Relaxed structures: Pnma LaGaO3(001) on Fm-3m SnTe(110)

2 cells of LaGaO3(001) on 3 of SnTe(110), with [010] along [1-1-2]; the film is strained by −0.1% and −0.1% in the plane and +0.2% along its normal. The learned potential PET-MAD placed the film on the substrate, for up to three pairs of terminations. DFT then relaxed up to 6 Å on each side of the interface, with the rest of the substrate held and the rest of the film rigid, and the same atoms of each slab alone.

The strained slab of Pnma LaGaO3(001) alone (28 Ga, 28 La and 84 O atoms), relaxed in r2SCAN+rVV10:
140
Lattice="4.4811 6.3372 0 -8.9622 6.3372 0 0 0 32" pbc="T T F"
O -2.799 5.035 6.7
O 2.32 6.039 6.699
O -7.28 8.204 6.7
O -2.161 9.208 6.699
O -2.328 2.332 7.44
O -6.81 5.501 7.44
La -0.228 0.806 7.599
La -4.709 3.975 7.599
La 2.034 3.949 7.694
Ga -1.538 4.039 7.715
Ga 1.118 7.021 7.745
La -2.447 7.118 7.694
Ga -6.019 7.207 7.715
Ga -3.363 10.19 7.745
O -0.193 5.452 7.833
O -4.675 8.62 7.833
O -0.217 8.089 8.693
O -4.698 11.258 8.693
O -0.165 2.924 8.9
O -4.646 6.093 8.9
O -2.368 4.453 9.348
O -6.849 7.621 9.349
O 1.958 6.54 9.393
O -2.523 9.709 9.393
O 2.064 3.929 10.133
O -2.417 7.097 10.133
La -0.179 5.429 10.422
La -4.66 8.598 10.422
La -2.439 2.344 10.457
Ga 0.95 2.327 10.452
La -6.92 5.513 10.457
Ga -3.531 5.495 10.452
Ga 3.167 5.483 10.477
Ga -1.314 8.652 10.477
O -0.172 0.71 10.748
O -4.653 3.878 10.748
O -0.165 7.556 11.632
O -4.646 10.725 11.632
O -0.066 3.324 11.808
O -4.547 6.492 11.808
O -2.279 4.961 11.888
O -6.76 8.13 11.888
O 2.074 5.962 12.057
O -2.407 9.13 12.057
O -2.393 2.295 12.829
O -6.874 5.464 12.829
La 2.139 3.845 13.191
Ga -1.31 3.908 13.218
La -2.342 7.013 13.191
Ga -5.792 7.077 13.218
Ga 0.93 7.077 13.219
Ga -3.551 10.246 13.219
La -0.279 0.807 13.25
La -4.76 3.976 13.25
O -0.225 5.521 13.609
O -4.706 8.689 13.609
O -2.68 4.524 14.488
O -7.161 7.692 14.488
O -0.12 8.185 14.472
O -4.601 11.353 14.472
O -0.439 2.938 14.709
O -4.92 6.107 14.709
O 2.12 6.6 14.727
O -2.361 9.769 14.727
O 2.016 3.935 15.589
O -2.465 7.104 15.589
Ga 0.93 2.324 15.98
La -2.518 2.39 15.95
La -0.1 5.43 16.009
Ga -3.551 5.492 15.98
Ga 3.171 5.493 15.98
La -7 5.559 15.95
La -4.581 8.599 16.009
Ga -1.31 8.661 15.98
O -0.153 0.712 16.37
O -4.634 3.881 16.37
O -2.178 4.878 17.247
O -0.258 7.555 17.23
O -6.659 8.047 17.247
O -4.739 10.723 17.23
O 0.062 3.295 17.471
O 1.981 5.97 17.489
O -4.419 6.463 17.471
O -2.5 9.138 17.489
O -2.393 2.295 18.35
O -6.874 5.464 18.35
La 2.139 3.845 18.712
Ga -1.31 3.908 18.739
La -2.342 7.013 18.712
Ga -5.792 7.077 18.739
Ga 0.93 7.077 18.74
Ga -3.551 10.246 18.74
La -0.279 0.807 18.771
La -4.76 3.976 18.771
O -0.225 5.521 19.13
O -4.706 8.689 19.13
O -2.68 4.524 20.009
O -7.161 7.692 20.009
O -0.12 8.185 19.993
O -4.601 11.353 19.993
O -0.413 2.902 20.133
O -4.895 6.07 20.133
O 2.075 6.603 20.317
O -2.406 9.771 20.317
O 2.017 3.984 21.163
O -2.464 7.153 21.163
Ga 0.91 2.324 21.492
La -0.179 5.442 21.524
Ga -3.571 5.492 21.492
Ga 3.2 5.48 21.467
La -4.66 8.611 21.524
Ga -1.281 8.649 21.467
La -2.434 2.414 21.555
La -6.915 5.582 21.555
O -0.231 0.708 21.874
O -4.713 3.877 21.874
O -0.121 7.582 22.641
O -4.602 10.75 22.641
O -0.16 3.365 22.679
O -4.641 6.533 22.679
O -2.362 4.909 22.843
O -6.843 8.078 22.843
O 2.061 6.016 23.424
O -2.42 9.185 23.424
O -2.426 2.431 24.149
O -6.908 5.599 24.149
La -0.149 0.574 24.293
La -4.63 3.742 24.293
Ga -0.994 3.658 24.33
Ga -5.475 6.827 24.33
Ga 0.735 7.035 24.28
Ga -3.746 10.204 24.28
La 2.132 3.71 24.369
La -2.349 6.878 24.369
O -0.396 5.395 24.645
O -4.877 8.564 24.645
O 0.266 2.629 25.305
O -4.215 5.797 25.305
O -0.412 8.02 25.339
O -4.893 11.189 25.339

The interface (28 Ga, 28 La, 84 O, 30 Sn and 30 Te atoms), relaxed in r2SCAN+rVV10:
200
Lattice="4.4811 6.3372 0 -8.9622 6.3372 0 0 0 56" pbc="T T F"
Te -6.725 6.263 7.528
Te -2.244 6.263 7.528
Te 2.237 6.263 7.528
Sn -2.241 3.332 7.623
Sn 2.24 3.332 7.623
Sn -2.241 9.669 7.623
Te -0.003 3.12 9.635
Sn -4.478 6.334 9.56
Sn 0.003 6.334 9.56
Te -4.484 9.457 9.635
Te -0.003 9.457 9.635
Sn -4.478 12.671 9.56
Sn -2.24 3.169 12.013
Sn 2.241 3.169 12.013
Te -6.722 6.337 12.013
Te -2.24 6.337 12.013
Te 2.24 6.337 12.013
Sn -2.24 9.506 12.013
Sn 0 0 14.253
Te -4.481 3.169 14.253
Te 0 3.169 14.253
Sn -4.481 6.337 14.253
Sn 0 6.337 14.253
Te -4.481 9.506 14.253
Sn -2.24 3.169 16.494
Sn 2.24 3.169 16.494
Te -6.722 6.337 16.494
Te -2.24 6.337 16.494
Te 2.24 6.337 16.494
Sn -2.24 9.506 16.494
Sn 0 0 18.734
Te -4.481 3.169 18.734
Te 0 3.169 18.734
Sn -4.481 6.337 18.734
Sn 0 6.337 18.734
Te -4.481 9.506 18.734
Sn -2.24 3.169 20.975
Sn 2.241 3.169 20.975
Te -6.722 6.337 20.975
Te -2.24 6.337 20.975
Te 2.24 6.337 20.975
Sn -2.24 9.506 20.975
Te -4.4 3.206 23.128
Sn -4.503 6.294 23.072
Te -4.525 9.538 23.127
Te -0.03 3.201 23.201
Sn 0.091 6.287 23.188
Sn 4.373 6.319 23.22
Te 2.19 6.397 25.415
Sn -2.19 9.577 25.432
Sn 2.254 3.24 25.511
Sn -2.287 3.098 25.606
Te -2.27 6.399 25.619
Te -6.707 6.455 25.605
Te -4.333 9.569 27.416
Sn -4.486 6.213 27.526
Te -4.663 3.347 27.585
Te 0.078 3.212 27.745
Sn -0.264 6.094 27.799
Sn -4.383 12.441 27.793
O -1.258 5.663 29.777
O -7.901 5.753 29.764
O -3.244 2.403 30.103
O -5.693 8.705 30.06
O 2.853 5.199 30.587
O -1.627 8.337 30.628
La -3.695 9.776 30.739
La -1.375 3.451 30.817
La -5.892 6.595 30.883
Ga -2.435 6.597 30.942
Ga 2.055 3.418 30.991
Ga 4.23 6.506 30.998
La 0.797 6.667 31.008
Ga -0.21 9.65 30.953
O -3.739 5.075 31.086
O 0.701 1.875 31.154
O -3.744 7.617 32.05
O -1.641 10.555 32.049
O 0.748 4.42 32.057
O 2.862 7.352 32.177
O -1.415 6.138 32.487
O -3.959 11.97 32.468
O 0.441 8.901 32.612
O -5.98 9.352 32.627
O -1.554 3.532 33.3
O -6.036 6.696 33.305
La -3.638 4.983 33.639
La 0.841 1.83 33.657
Ga -2.573 1.902 33.697
Ga -7.043 5.038 33.651
Ga -0.35 5.021 33.68
La 2.948 5.13 33.681
Ga -4.838 8.213 33.678
La -1.6 8.283 33.651
O 0.875 6.546 33.976
O -3.599 9.72 34.014
O -1.194 1.261 34.938
O 0.727 3.927 34.898
O -5.66 4.414 34.899
O -3.759 7.089 34.886
O -3.423 2.8 35.234
O -1.492 5.547 35.203
O -7.936 5.971 35.175
O -5.953 8.697 35.25
O 3.052 5.021 36.04
O -1.429 8.19 36.04
Ga -0.347 0.298 36.429
La -1.378 3.403 36.402
Ga -4.828 3.466 36.429
Ga 1.893 3.466 36.43
La -5.859 6.571 36.402
Ga -2.588 6.635 36.43
La 0.685 6.702 36.461
La -3.796 9.871 36.461
O 0.738 1.91 36.82
O -3.743 5.078 36.82
O 0.843 4.574 37.683
O 2.765 7.25 37.7
O -3.638 7.742 37.683
O -1.716 10.419 37.7
O -1.397 6.158 37.938
O 0.525 8.833 37.92
O -5.878 9.326 37.938
O -3.956 12.002 37.92
O -1.502 3.493 38.801
O -5.983 6.662 38.801
La 0.863 1.819 39.22
Ga -2.587 1.882 39.191
La -3.618 4.988 39.22
Ga -7.068 5.05 39.191
Ga -0.347 5.051 39.191
La 2.926 5.117 39.162
Ga -4.828 8.219 39.191
La -1.555 8.286 39.162
O 0.811 6.607 39.581
O -3.67 9.776 39.581
O 0.705 3.944 40.441
O -3.776 7.112 40.441
O -1.215 1.267 40.458
O -5.696 4.436 40.458
O -3.455 2.852 40.683
O -1.536 5.527 40.701
O -7.936 6.021 40.683
O -6.018 8.696 40.701
O 3.052 5.021 41.561
O -1.429 8.19 41.561
La -1.378 3.403 41.923
La -5.859 6.571 41.923
Ga -0.347 0.298 41.95
Ga -4.828 3.466 41.95
Ga 1.893 3.466 41.951
Ga -2.588 6.635 41.951
La 0.685 6.702 41.982
La -3.796 9.871 41.982
O 0.738 1.91 42.341
O -3.743 5.078 42.341
O 0.843 4.574 43.204
O 2.765 7.25 43.221
O -3.638 7.742 43.204
O -1.716 10.419 43.221
O 0.513 8.817 43.448
O -3.968 11.986 43.448
O -1.383 6.167 43.46
O -5.864 9.335 43.46
O -1.562 3.537 44.367
O -6.043 6.705 44.367
La 0.891 1.801 44.729
Ga -2.594 1.874 44.719
Ga -7.075 5.043 44.719
La -3.59 4.969 44.729
Ga -0.341 5.065 44.717
La 2.963 5.093 44.745
Ga -4.822 8.234 44.717
La -1.518 8.261 44.745
O 0.883 6.561 45.112
O -3.598 9.729 45.112
O -1.157 1.238 45.846
O 0.745 3.922 45.837
O -5.638 4.406 45.846
O -3.736 7.09 45.837
O -3.545 2.74 46.27
O -1.471 5.672 46.273
O -8.026 5.909 46.27
O -5.952 8.84 46.273
Ga -0.462 0.466 47.437
Ga 1.701 3.523 47.432
Ga -4.943 3.635 47.437
O 3.115 4.983 47.373
Ga -2.78 6.692 47.432
O -1.366 8.152 47.373
La -1.45 3.458 47.522
La -5.931 6.627 47.522
La 0.745 6.661 47.523
La -3.736 9.83 47.523
O 0.997 1.727 47.843
O -3.484 4.895 47.843
O -1.835 1.302 48.445
O -6.316 4.471 48.445
O 0.455 4.536 48.439
O -4.026 7.705 48.439

The strained slab of Pnma LaGaO3(001) alone (28 Ga, 28 La and 84 O atoms), relaxed in r2SCAN+rVV10:
140
Lattice="4.4811 6.3372 0 -8.9622 6.3372 0 0 0 32" pbc="T T F"
O -3.339 2.504 6.762
O -1.147 5.611 6.766
O -7.82 5.672 6.763
O -5.628 8.78 6.766
O 2.812 5.237 7.382
O -1.669 8.406 7.381
La -1.427 3.48 7.663
La -5.908 6.649 7.663
La 0.769 6.681 7.67
La -3.712 9.85 7.668
Ga -0.223 0.173 7.763
O 0.695 1.976 7.826
Ga -4.705 3.342 7.763
Ga 2.09 3.449 7.766
O -3.786 5.145 7.826
Ga -2.391 6.617 7.766
O 0.768 4.455 8.893
O 2.869 7.42 8.9
O -3.713 7.623 8.893
O -1.612 10.588 8.9
O -1.447 6.211 9.368
O 0.472 8.917 9.361
O -5.929 9.379 9.368
O -4.008 12.087 9.362
O -1.573 3.582 10.094
O -6.053 6.75 10.094
La 0.829 1.88 10.43
La -3.652 5.049 10.43
Ga -2.572 1.93 10.476
Ga -7.053 5.098 10.476
Ga -0.348 5.074 10.478
La 2.906 5.168 10.472
Ga -4.829 8.243 10.478
La -1.575 8.337 10.472
O 0.883 6.597 10.798
O -3.598 9.766 10.798
O -1.179 1.3 11.709
O 0.717 3.963 11.698
O -5.66 4.469 11.709
O -3.764 7.132 11.698
O -3.434 2.84 12.013
O -1.481 5.58 12.025
O -7.914 6.009 12.013
O -5.963 8.748 12.025
O 3.049 5.064 12.841
O -1.432 8.232 12.841
Ga -0.349 0.34 13.23
La -1.381 3.445 13.203
Ga -4.83 3.509 13.23
Ga 1.891 3.509 13.231
La -5.862 6.614 13.203
Ga -2.59 6.677 13.231
La 0.682 6.745 13.262
La -3.799 9.913 13.262
O 0.736 1.952 13.621
O -3.745 5.121 13.621
O 0.841 4.616 14.484
O 2.762 7.292 14.501
O -3.64 7.785 14.484
O -1.719 10.461 14.501
O -1.4 6.2 14.739
O 0.522 8.876 14.721
O -5.881 9.369 14.739
O -3.959 12.044 14.721
O -1.504 3.535 15.602
O -5.985 6.704 15.602
Ga -2.59 1.924 15.992
La 0.861 1.862 16.021
La -3.62 5.03 16.021
Ga -7.071 5.093 15.992
Ga -0.349 5.093 15.992
La 2.924 5.159 15.963
Ga -4.83 8.262 15.992
La -1.557 8.328 15.963
O 0.808 6.65 16.382
O -3.673 9.818 16.382
O 0.703 3.986 17.242
O -3.778 7.155 17.242
O -1.217 1.31 17.259
O -5.698 4.478 17.259
O -3.458 2.895 17.484
O -1.539 5.57 17.502
O -7.939 6.063 17.484
O -6.02 8.739 17.502
O 3.049 5.064 18.362
O -1.432 8.232 18.362
La -1.381 3.445 18.724
La -5.862 6.614 18.724
Ga -0.349 0.34 18.751
Ga -4.83 3.509 18.751
Ga 1.891 3.509 18.752
Ga -2.59 6.677 18.752
La 0.682 6.745 18.784
La -3.799 9.913 18.784
O 0.736 1.952 19.142
O -3.745 5.121 19.142
O 0.841 4.616 20.005
O 2.762 7.292 20.021
O -3.64 7.785 20.005
O -1.719 10.461 20.021
O 0.511 8.86 20.249
O -3.97 12.028 20.249
O -1.385 6.209 20.261
O -5.866 9.378 20.261
O -1.565 3.579 21.168
O -6.046 6.748 21.168
La 0.888 1.843 21.53
Ga -2.596 1.917 21.52
La -3.593 5.012 21.53
Ga -7.077 5.085 21.52
Ga -0.344 5.108 21.518
La 2.961 5.135 21.546
Ga -4.825 8.277 21.518
La -1.52 8.304 21.546
O 0.88 6.603 21.913
O -3.601 9.772 21.913
O -1.16 1.28 22.647
O 0.743 3.964 22.638
O -5.641 4.449 22.647
O -3.738 7.133 22.638
O -3.548 2.783 23.071
O -1.473 5.714 23.074
O -8.029 5.951 23.071
O -5.954 8.883 23.074
Ga -0.464 0.509 24.238
Ga 1.698 3.566 24.233
Ga -4.945 3.677 24.238
O 3.112 5.025 24.174
Ga -2.783 6.734 24.233
O -1.369 8.194 24.174
La -1.452 3.5 24.323
La -5.933 6.669 24.323
La 0.742 6.703 24.324
La -3.739 9.872 24.324
O 0.995 1.769 24.643
O -3.486 4.938 24.643
O -1.838 1.345 25.246
O -6.319 4.513 25.246
O 0.452 4.579 25.24
O -4.029 7.747 25.24
